Relaxed point defects in NiHfB2O6 (R-3)

Each is one defect in a periodic cell, named by the atoms that it adds and removes. Nearby atoms may have rearranged, and its site needn't be the most stable one. Unless it was free, the lattice is the bulk crystal's, which may come from another functional.

One O vacancy (B28Hf14Ni14O83), relaxed in r2SCAN:
139
Lattice="7.0867 -1.3638 9.9574 4.7245 5.4554 -9.9574 0 0 29.8721" pbc="T T T"
O 4.025 4.275 -6.219
B 7.089 4.084 -3.781
O 3.04 2.888 -3.743
O 5.711 4.091 -3.744
Hf 4.722 5.444 -2.487
B 4.72 2.722 -1.204
O 6.097 2.715 -1.239
O 4.04 3.92 -1.23
O 8.764 3.922 -1.241
Ni 7.083 4.088 -0.002
B 2.332 1.383 1.226
O 3.043 2.562 1.248
O 7.777 2.55 1.234
O 5.411 4.258 1.243
O 10.128 4.25 1.23
Hf 4.719 2.73 2.489
Hf 9.444 2.716 2.488
O 1.378 -0.014 3.747
O 4.04 1.189 3.737
O 6.385 2.914 3.742
O 3.701 4.074 3.733
O 8.466 4.083 3.737
B 0.003 0.004 3.772
B 7.089 4.098 3.77
Ni 2.353 1.361 4.975
Ni 7.083 1.362 4.975
O 3.057 -0.181 6.205
O 5.398 1.53 6.209
O 3.339 2.735 6.208
B 4.716 2.726 6.179
O 8.069 2.731 6.211
B 9.446 2.72 6.184
O 5.414 3.913 6.209
O 10.142 3.909 6.216
Hf 4.724 -0.006 7.458
Hf 7.083 4.088 7.463
O 1.663 0.174 8.721
O 6.391 0.17 8.71
O 8.465 1.348 8.725
B 2.359 1.363 8.745
O 3.736 1.351 8.71
B 7.09 1.357 8.747
O 6.408 2.555 8.715
O 4.017 4.266 8.706
O 8.75 4.261 8.721
Ni 4.72 2.729 9.932
Ni 7.081 -1.363 9.959
Ni 9.449 2.727 9.96
B 4.723 -0.012 11.142
O 5.419 1.179 11.15
B 0.02 0.009 11.176
O 3.349 0.004 11.19
O 8.038 0.04 11.228
O 3.046 2.902 11.186
O 7.763 2.895 11.209
O 5.711 4.098 11.176
B 7.087 4.095 11.157
O 10.452 4.112 11.193
Hf 2.417 1.378 12.461
Hf 7.021 1.395 12.454
O 1.695 -0.154 13.702
O 6.413 -0.156 13.701
O 8.697 1.541 13.703
O 4.147 1.555 13.685
B 4.903 2.724 13.707
B 9.411 2.721 13.72
O 4.16 3.892 13.688
O 8.722 3.913 13.68
Ni 6.979 3.991 14.846
Ni 4.732 -0.005 14.938
Ni 11.804 4.087 14.93
B 7.082 1.349 16.14
B 2.358 1.358 16.136
B 4.722 5.45 16.134
O 3.041 0.162 16.166
O 7.765 0.156 16.174
O 5.705 1.359 16.17
O 3.057 2.543 16.162
O 7.764 2.543 16.154
O 5.4 4.252 16.179
O 10.12 4.254 16.156
Hf 4.72 2.722 17.422
Hf 9.43 2.733 17.41
O 1.367 -0.013 18.67
B 4.723 -0.006 18.709
O 6.1 -0.014 18.679
O 4.04 1.19 18.676
O 8.766 1.195 18.672
O 6.386 2.896 18.678
O 3.734 4.079 18.673
B 7.076 4.087 18.711
O 8.454 4.081 18.679
B 11.801 4.089 18.697
Ni 2.358 1.362 19.906
Ni 7.09 1.356 19.919
O 3.061 -0.176 21.141
O 3.346 2.733 21.147
B 4.723 2.724 21.119
O 8.068 2.737 21.145
B 9.444 2.731 21.109
O 10.136 3.921 21.141
O 7.813 -0.174 21.175
O 5.404 1.528 21.152
O 5.417 3.913 21.151
Hf 4.726 -0.006 22.404
Hf 7.085 4.09 22.402
Hf 11.805 4.089 22.39
O 1.661 0.164 23.637
O 8.766 4.254 23.646
O 6.395 0.171 23.655
B 2.361 1.349 23.684
O 3.737 1.348 23.656
O 8.476 1.348 23.656
B 7.096 1.357 23.684
O 6.414 2.553 23.653
Ni 4.723 2.722 24.89
Ni 9.473 2.711 24.881
O 3.338 0.002 26.133
B 4.708 -0.005 26.089
O 8.069 0.003 26.125
O 5.415 1.181 26.118
O 7.772 2.889 26.119
O 10.431 4.093 26.113
Hf 2.361 1.343 27.372
Hf 7.077 1.362 27.372
O 1.67 -0.173 28.643
O 6.396 -0.169 28.626
O 4.022 1.536 28.637
O 8.747 1.536 28.627
B 9.443 2.724 28.66
Ni 4.709 0.004 29.868
O 3.008 0.182 31.111
O 7.765 0.167 31.095
O 5.703 1.371 31.106
B 7.081 1.362 31.07
B 4.726 -0.006 33.639
O 6.103 -0.011 33.608
O 8.766 1.185 33.612
O 7.777 -0.18 36.077
